Relaxed structures: amorphous Si76B24 oxynitride with 5% N

A learned potential made each cell by melting and quenching, and DFT then relaxed it at 0 K.

A cell of the glass, with its volume free (B9N3O63Si27), relaxed in r2SCAN+rVV10:
102
Lattice="11.2499 0 0 0 11.2499 0 0 0 11.2499" pbc="T T T"
O 0.17 0.598 0.093
O 4.323 2.147 0.193
O 9.128 7.94 0.336
Si 3.1 9.84 0.265
O 1.51 9.647 0.411
O 1.794 3.149 0.556
B 1.463 4.483 0.574
O 2.454 5.452 0.587
O 0.165 4.915 0.668
Si 8.704 6.513 0.974
O 10.266 9.858 1.139
Si 3.21 2.658 1.235
B 3.614 5.216 1.275
O 4.629 6.113 1.299
B 9.391 8.856 1.313
B 11.123 1.038 1.377
N 10.118 2.075 1.39
O 7.238 6.672 1.651
O 3.82 10.222 1.673
B 10.976 5.341 1.9
O 3.741 4.015 1.963
O 9.892 6.139 2.041
O 6.436 4.232 2.053
Si 5.984 5.803 2.14
O 2.968 1.448 2.249
O 0.449 0.43 2.47
O 8.818 8.694 2.537
B 9.77 2.692 2.663
O 8.904 3.748 2.705
Si 3.737 0.128 2.804
O 7.302 1.833 2.982
O 0.424 4.843 2.992
Si 7.366 3.439 3.1
O 5.128 0.618 3.43
O 7.233 10.436 3.537
O 5.65 6.104 3.695
O 0.62 9.215 3.72
Si 8.609 9.656 3.807
Si 0.12 10.781 3.783
Si 6.662 0.645 3.877
O 10.252 2.285 3.939
B 1.237 5.318 3.983
O 1.512 6.662 4.023
O 9.767 10.767 3.979
O 2.922 10.802 4.054
O 6.963 3.978 4.577
Si 1 8.009 4.757
O 1.78 4.412 4.863
Si 5.743 5.02 4.897
O 4.382 4.157 4.962
O 0.75 0.226 5.124
O 8.571 8.747 5.121
O 2.794 1.942 5.17
B 10.046 2.371 5.247
Si 2.363 0.391 5.326
O 7.039 0.986 5.409
Si 2.98 3.532 5.486
O 10.919 7.589 5.584
O 2.167 8.475 5.774
O 6.085 5.87 6.216
Si 9.492 7.987 6.212
N 9.875 2.432 6.523
O 8.674 6.639 6.609
O 2.893 10.859 6.655
Si 6.579 1.032 6.959
O 5.382 2.131 6.964
O 3.077 3.561 7.104
Si 7.141 6.689 7.126
Si 2.337 9.376 7.112
O 6.766 8.268 7.204
O 5.978 10.787 7.301
O 9.687 8.941 7.501
O 0.899 9.661 7.725
Si 4.329 2.918 7.912
O 10.282 0.255 8.014
Si 9.513 1.7 8.001
N 7.798 1.348 8.148
O 3.2 8.524 8.184
Si 6.496 9.518 8.184
Si 10.676 9.977 8.257
O 5.103 4.122 8.616
O 7.009 6.02 8.583
O 3.773 1.829 8.955
O 7.689 10.097 9.129
Si 5.725 5.396 9.347
O 5.448 9.018 9.284
O 4.557 6.517 9.436
Si 4.156 8.087 9.429
O 9.915 2.406 9.487
Si 7.487 0.404 9.587
O 10.76 9.689 9.842
O 5.95 0.66 10.057
Si 4.404 1.078 10.23
O 3.45 11.05 10.491
O 6.353 4.815 10.719
O 8.534 0.675 10.796
O 3.572 8.435 10.889
Si 9.279 2.129 11.004
B 7.654 4.424 10.971
O 7.987 3.122 11.123
O 8.63 5.374 11.097
Si 0.079 10.223 11.227

A cell of the glass, with its volume free (B8N4O60Si27), relaxed in r2SCAN+rVV10:
99
Lattice="11.1902 0 0 0 11.1902 0 0 0 11.1902" pbc="T T T"
O 5.477 1.851 0.013
Si 2.021 7.292 0.171
Si 10.34 10.225 0.23
Si 10.45 2.954 0.511
O 3.422 3.419 0.459
O 7.565 5.784 0.743
O 2.977 8.495 0.691
O 4.195 10.788 0.722
B 6.474 2.23 0.836
O 0.838 2.925 0.788
O 9.925 4.445 0.794
O 6.862 3.534 0.899
Si 3.666 4.995 0.918
B 6.575 4.855 0.979
O 9.027 10.8 0.975
O 0.914 6.757 1.253
N 5.256 5.357 1.434
O 0.245 9.812 1.354
O 7.125 1.287 1.575
O 9.671 2.05 1.569
Si 2.204 3.212 1.565
Si 3.533 9.637 1.702
Si 8.648 0.877 1.917
N 2.483 4.785 2.194
B 0.973 10.62 2.164
O 2.282 10.363 2.426
Si 1.481 6.073 2.609
O 2.372 2.065 2.681
O 0.495 0.564 2.76
B 5.559 5.678 2.791
N 4.402 9.027 3.12
O 2.398 7.272 3.176
B 1.548 1.227 3.384
O 6.749 5.137 3.361
O 8.721 0.6 3.506
O 0.334 5.665 3.667
N 4.875 6.321 3.89
Si 3.755 7.583 3.974
O 6.449 10.798 4.169
Si 5.122 9.923 4.406
Si 7.636 0.591 4.696
O 1.768 1.014 4.707
Si 6.102 5.541 4.821
O 6.904 2.035 4.919
O 4.154 2.135 4.929
O 3.953 10.762 5.149
Si 0.415 5.692 5.274
Si 3.187 0.947 5.484
O 3.202 7.661 5.506
O 5.58 8.774 5.475
Si 5.539 2.631 5.578
O 5.558 4.234 5.579
O 1.828 4.993 5.777
O 7.027 6.374 5.813
O 0.106 7.214 5.783
O 10.464 4.739 5.922
O 8.435 0.158 6.05
O 10.343 9.639 6.715
Si 0.032 8.296 7.001
O 2.87 1.021 7.054
O 5.478 2.039 7.097
B 7.297 6.726 7.11
Si 2.918 7.703 7.095
Si 5.61 8.862 7.093
B 10.613 4.346 7.225
O 1.591 8.614 7.344
Si 9.364 10.818 7.285
Si 2.107 4.765 7.398
O 5.955 10.388 7.477
O 6.773 7.867 7.635
O 9.551 3.732 7.798
O 2.769 6.21 7.777
O 4.205 8.421 7.764
B 6.506 2.359 7.935
O 6.908 3.648 7.931
O 8.104 5.959 7.877
O 10.263 0.799 7.97
O 2.956 3.478 7.967
O 0.572 4.565 7.96
O 10.496 7.608 8.267
Si 2.785 1.866 8.428
Si 8.231 4.433 8.378
O 8.336 10.328 8.48
O 7.12 1.396 8.658
Si 6.853 10.976 8.692
O 1.288 1.761 9.006
Si 10.991 1.273 9.348
O 3.761 1.111 9.526
Si 10.646 7.663 9.87
O 8.274 4.402 9.961
O 5.962 10.731 10.024
O 1.074 7.672 10.114
O 10.219 2.44 10.175
O 11.079 0.057 10.413
O 9.794 6.46 10.466
O 9.957 8.947 10.546
Si 4.786 0.492 10.671
O 3.072 6.074 11.037
Si 8.898 5.323 11.121

A cell of the glass, with its volume free (B9N3O63Si27), relaxed in r2SCAN+rVV10:
102
Lattice="11.0955 0 0 0 11.0955 0 0 0 11.0955" pbc="T T T"
O 10.666 3.758 0.093
O 5.263 4.367 0.175
Si 1.632 0.322 0.448
Si 10.263 2.215 0.48
Si 6.383 5.465 0.487
Si 8.76 8.067 0.501
O 2.841 3.625 0.633
O 7.293 8.74 0.575
O 9.779 9.229 0.964
O 1.187 9.975 1.013
O 5.64 6.793 1.072
O 2.848 6.94 1.163
O 4.819 9.314 1.159
O 8.828 6.818 1.538
Si 6.053 8.303 1.524
O 2.039 1.343 1.644
O 7.412 4.912 1.629
O 4.678 1.935 1.688
Si 3.159 2.502 1.759
O 0.429 7.566 1.834
Si 0.07 9.138 1.792
O 10.002 1.923 2.035
B 8.394 5.7 2.192
Si 1.739 6.767 2.308
O 7.232 1.482 2.353
O 1.359 5.239 2.67
Si 5.728 1.748 2.911
Si 8.722 1.607 2.996
O 6.623 8.183 3.055
O 2.99 3.209 3.189
O 11.084 9.766 3.274
O 8.918 5.379 3.408
O 2.307 7.465 3.628
O 9.015 0.233 3.747
O 5.155 0.527 3.812
O 5.745 3.099 3.816
Si 1.821 4.142 3.77
O 8.71 2.789 4.072
O 4.297 9.116 4.061
O 0.622 3.166 4.214
O 8.918 8.814 4.319
Si 9.884 10.101 4.299
Si 7.341 8.518 4.49
Si 8.752 4.304 4.617
Si 3.33 7.997 4.718
Si 5.115 10.337 4.769
O 6.628 9.861 5.047
O 2.4 4.851 5.079
Si 6.047 3.514 5.344
B 10.965 3.127 5.354
O 7.336 4.499 5.4
O 4.165 6.754 5.353
O 7.225 7.387 5.644
N 10.115 4.291 5.663
O 10.498 10.489 5.741
O 2.498 8.712 5.895
O 4.818 4.291 6.048
Si 3.616 5.365 5.996
O 1.918 0.156 6.1
O 10.965 1.973 6.072
O 6.339 2.105 6.133
O 9.359 6.493 6.117
O 4.378 10.573 6.199
B 10.359 5.558 6.287
Si 0.377 0.483 6.433
B 8.121 6.86 6.546
Si 2.889 10.086 6.669
O 0.411 5.922 6.911
Si 5.773 1.587 7.545
O 2.964 5.565 7.458
O 4.121 1.753 7.724
O 7.785 6.743 7.872
O 0.374 0.333 8.045
O 6.415 0.222 8.076
Si 1.526 6.017 8.067
O 2.798 9.671 8.236
O 1.69 7.553 8.542
B 4.463 2.756 8.634
O 5.863 2.799 8.697
O 10.688 2.782 8.785
B 2.585 8.504 8.961
O 9.187 0.571 9.136
Si 10.713 1.184 9.156
O 9.466 5.097 9.154
O 3.601 3.507 9.314
O 0.982 5.039 9.264
Si 8.386 6.294 9.304
B 6.274 10.945 9.41
Si 10.734 4.191 9.6
O 5.256 10.137 9.772
B 8.33 0.973 10.123
O 9.08 7.55 10.09
O 7.147 5.809 10.211
O 3.392 5.91 10.246
N 3.25 8.351 10.24
O 7.125 0.376 10.336
Si 3.769 4.387 10.654
N 0.281 1.108 10.76
Si 4.093 9.744 10.825
O 3.066 11.032 10.842
B 3.163 7.07 10.94
O 8.765 1.971 10.953

A cell of the glass, with its volume free (B9N3O63Si27), relaxed in r2SCAN+rVV10:
102
Lattice="11.1652 0 0 0 11.1652 0 0 0 11.1652" pbc="T T T"
O 2.184 2.934 0.232
O 8.799 9.991 0.29
O 3.247 0.83 0.402
Si 4.82 1.146 0.539
B 2.148 1.608 0.538
O 0.132 9.246 0.635
O 5.139 2.747 0.742
O 11.007 4.54 0.681
O 1.004 1.035 1.005
O 8.647 3.546 1.363
Si 9.924 9.634 1.414
O 5.374 0.208 1.756
Si 10.08 4.107 1.917
O 7.418 6.577 2.147
Si 0.102 1.2 2.328
O 4.438 6.135 2.32
O 9.426 8.327 2.252
N 10.107 11.072 2.365
O 10.753 2.736 2.502
N 10.027 5.605 2.857
Si 6.024 6.136 2.881
Si 8.873 6.925 2.87
O 1.664 5.803 3.223
Si 5.205 0.584 3.325
O 3.423 3.938 3.318
O 6.281 4.602 3.348
O 5.979 1.988 3.389
Si 3.282 5.551 3.368
B 9.375 0.026 3.609
O 3.624 0.822 3.575
O 1.009 0.91 3.655
O 8.625 1.13 3.875
Si 0.209 5.586 3.999
O 5.894 7.17 4.14
Si 6.071 3.316 4.289
O 5.787 10.691 4.411
Si 2.344 1.153 4.503
O 8.637 7.17 4.456
B 3.519 3.327 4.554
O 9.455 10.208 4.555
O 11.014 4.158 4.685
O 3.758 5.977 4.892
O 2.434 2.674 5.037
O 7.333 3.016 5.242
O 4.716 3.296 5.199
O 0.294 6.603 5.259
Si 8.231 1.682 5.364
Si 5.199 6.523 5.457
O 1.492 8.976 5.63
B 10.197 9.97 5.672
O 2.458 0.249 5.829
O 7.422 9.108 5.796
O 6.275 5.382 5.934
Si 8.567 7.978 5.855
Si 6.491 10.412 5.862
O 9.611 2.206 6.015
Si 10.22 3.712 6.025
O 7.426 0.547 6.203
O 11.053 10.921 6.152
Si 0.472 7.85 6.253
N 10.095 8.645 6.26
O 8.977 4.684 6.428
Si 1.402 10.404 6.444
O 4.967 7.546 6.637
Si 7.598 5.401 6.891
O 8.077 6.954 7.021
O 5.406 10.087 7.039
O 0.267 3.74 7.054
O 1.196 7.54 7.703
Si 5.099 8.662 7.796
O 1.657 10.117 8.007
O 6.991 4.899 8.303
O 3.67 8.587 8.545
Si 0.594 3.496 8.58
Si 2.055 8.651 8.599
O 2.19 3.515 8.845
O 6.269 8.266 8.836
O 0.075 1.998 8.951
O 8.589 8.834 9.143
O 11.15 4.804 9.331
B 7.533 7.942 9.263
O 7.582 0.045 9.42
O 10.172 11.085 9.432
B 10.417 1.247 9.722
Si 7.411 5.189 9.842
Si 8.817 10.268 9.858
O 7.75 6.766 9.956
B 6.816 0.914 10.114
O 8.695 4.218 10.054
O 1.616 8.533 10.133
O 4.312 4.123 10.166
O 5.507 0.618 10.334
Si 2.728 3.988 10.295
O 7.293 2.086 10.633
O 2.073 5.411 10.74
Si 0.441 5.502 10.719
O 9.812 1.858 10.804
Si 8.615 2.922 11.024
O 6.381 4.665 11.001
O 11.133 7.026 10.957
B 0.569 8.265 10.959
B 5.3 3.815 11.051

A cell of the glass, with its volume free (B9N3O63Si27), relaxed in r2SCAN+rVV10:
102
Lattice="11.4831 0 0 0 11.4831 0 0 0 11.4831" pbc="T T T"
Si 5.373 2.004 0.001
Si 9.201 6.688 0.052
Si 5.005 9.214 0.089
O 2.064 10.704 0.115
Si 2.532 0.768 0.156
O 4.143 0.979 0.197
B 7.863 1.017 0.196
O 9.234 1.238 0.523
O 4.058 5.848 0.559
O 10.267 7.808 0.6
O 6.378 8.581 0.605
O 4.978 3.406 0.684
O 6.744 1.507 0.76
Si 2.729 9.403 0.818
O 8.002 6.642 1.153
O 4.215 9.978 1.333
Si 4.033 4.497 1.419
O 1.878 1.435 1.475
O 2.503 3.985 1.53
Si 7.4 8.056 1.715
B 10.003 8.488 1.769
O 1.624 8.769 1.788
O 11.463 3.18 1.963
O 8.725 8.995 1.955
Si 1.555 2.851 2.179
B 10.471 3.215 2.897
O 9.613 4.301 2.927
O 4.631 4.829 2.889
B 0.888 8.441 2.896
N 10.906 8.475 2.914
O 6.62 7.965 3.112
O 1.876 2.83 3.756
B 4.835 5.834 3.786
O 10.424 2.295 3.933
O 3.874 6.804 3.984
O 1.543 8.103 4.052
Si 9.683 5.244 4.249
O 11.039 6.18 4.244
N 8.702 6.671 4.235
Si 10.224 7.606 4.264
Si 7.067 7.133 4.44
O 6.037 5.872 4.464
Si 2.895 7.723 4.869
Si 1.79 3.335 5.276
O 1.407 4.898 5.446
O 3.568 9.126 5.384
Si 10.463 2.733 5.512
O 9.791 4.236 5.533
O 6.913 8.133 5.716
O 10.248 8.401 5.681
O 3.257 3.128 5.896
O 0.527 2.608 5.998
O 2.497 7 6.261
O 9.661 1.804 6.522
Si 1.385 5.918 6.702
O 2.342 11.315 6.654
Si 3.084 9.821 6.764
B 6.308 8.006 6.931
O 11.478 6.619 7.139
O 5.409 6.984 7.113
Si 10.268 7.686 7.148
O 5.311 2.187 7.233
Si 4.007 3.109 7.312
B 1.282 10.67 7.304
O 1.621 9.311 7.374
O 8.899 6.856 7.48
O 4.531 4.575 7.761
O 0.167 11.184 7.84
Si 9.099 1.339 7.938
O 4.186 9.753 7.903
O 9.096 11.177 7.93
O 1.838 5.097 8.019
O 6.591 8.882 7.961
O 7.681 2.043 8.144
O 2.99 2.332 8.313
Si 5.323 5.869 8.286
O 10.407 8.831 8.28
O 6.111 11.467 8.256
Si 6.18 1.569 8.441
Si 10.4 10.409 8.548
Si 5.611 10.002 8.618
O 6.874 5.529 8.655
Si 8.387 6.059 8.804
O 9.385 4.798 9.076
O 9.921 1.681 9.336
B 2.514 2.471 9.562
Si 1.587 4.906 9.606
O 4.558 6.476 9.566
O 5.66 2.137 9.884
O 0.089 4.401 9.858
O 2.544 3.718 10.147
B 10.303 4.794 10.098
O 8.564 7.06 10.083
O 2.011 1.406 10.246
O 5.441 9.969 10.218
O 10.396 10.739 10.169
O 2.007 6.253 10.387
O 7.886 0.286 10.493
Si 9.536 0.594 10.499
Si 3.518 6.711 10.788
N 3.544 8.326 11.233
O 9.974 5.281 11.342
